Relaxed crystal structures

BaB2O4 (R-3), relaxed in r2SCAN+rVV10:
{"group": "R-3", "cell": {"a": 7.228, "c": 19.391}, "sites": [["Ba", "3b", 0, 0, 0.5], ["Ba", "6c", 0, 0, 0.2996], ["B", "18f", 0.1773, 0.2119, 0.0763], ["O", "18f", 0.3438, 0.4067, 0.0713], ["O", "18f", 0.2056, 0.0332, 0.0789]]}

RaB2O4 (R-3), relaxed in r2SCAN+rVV10:
{"group": "R-3", "cell": {"a": 7.361, "c": 20.03}, "sites": [["Ra", "3b", 0, 0, 0.5], ["Ra", "6c", 0, 0, 0.2992], ["B", "18f", 0.1733, 0.2092, 0.0746], ["O", "18f", 0.3357, 0.4014, 0.0708], ["O", "18f", 0.2026, 0.0343, 0.0767]]}

RaB2O4 (Pnnm), relaxed in r2SCAN+rVV10:
{"group": "Pnnm", "cell": {"a": 7.084, "b": 10.386, "c": 4.715}, "sites": [["Ra", "4g", 0.0404, 0.225, 0], ["B", "4g", 0.2686, 0.5139, 0], ["B", "4g", 0.3647, 0.9722, 0], ["O", "4g", 0.3031, 0.6395, 0], ["O", "4g", 0.4524, 0.1006, 0], ["O", "8h", 0.2493, 0.9404, 0.2513]]}

RaB2O4 (Pbcn), relaxed in r2SCAN+rVV10:
{"group": "Pbcn", "cell": {"a": 12.739, "b": 4.437, "c": 7.318}, "sites": [["Ra", "4c", 0, 0.2604, 0.25], ["B", "8d", 0.1976, 0.8312, 0.1141], ["O", "8d", 0.0991, 0.7423, 0.0879], ["O", "8d", 0.2152, 0.1448, 0.1314]]}

BaB2O4 (Pbcn), relaxed in r2SCAN+rVV10:
{"group": "Pbcn", "cell": {"a": 12.517, "b": 4.408, "c": 7.011}, "sites": [["Ba", "4c", 0, 0.2594, 0.25], ["B", "8d", 0.1966, 0.8313, 0.1205], ["O", "8d", 0.0966, 0.7407, 0.0925], ["O", "8d", 0.214, 0.1466, 0.1389]]}

RaB2O4 (R3c), relaxed in r2SCAN+rVV10:
{"group": "R3c", "cell": {"a": 12.792, "c": 12.76}, "sites": [["Ra", "18b", 0.3359, 0.0279, 0], ["B", "18b", 0.1273, 0.0413, 0.2093], ["B", "18b", 0.1207, 0.0208, 0.4706], ["O", "18b", 0.2444, 0.0822, 0.2032], ["O", "18b", 0.0818, 0.1219, 0.2118], ["O", "18b", 0.2329, 0.0432, 0.4779], ["O", "18b", 0.0958, 0.1162, 0.4679]]}

BaB2O4 (R3c), relaxed in r2SCAN+rVV10:
{"group": "R3c", "cell": {"a": 12.536, "c": 12.496}, "sites": [["Ba", "18b", 0.3361, 0.0282, 0], ["B", "18b", 0.1301, 0.043, 0.2101], ["B", "18b", 0.1232, 0.0216, 0.4706], ["O", "18b", 0.2497, 0.086, 0.2041], ["O", "18b", 0.0827, 0.1245, 0.2123], ["O", "18b", 0.238, 0.0455, 0.4781], ["O", "18b", 0.0974, 0.1188, 0.4678]]}

RaB2O4 (R-3c), relaxed in r2SCAN+rVV10:
{"group": "R-3c", "cell": {"a": 7.365, "c": 39.803}, "sites": [["Ra", "6a", 0, 0, 0.25], ["Ra", "12c", 0, 0, 0.3506], ["B", "36f", 0.8264, 0.7913, 0.0376], ["O", "36f", 0.6638, 0.5994, 0.0355], ["O", "36f", 0.7978, 0.9664, 0.0388]]}
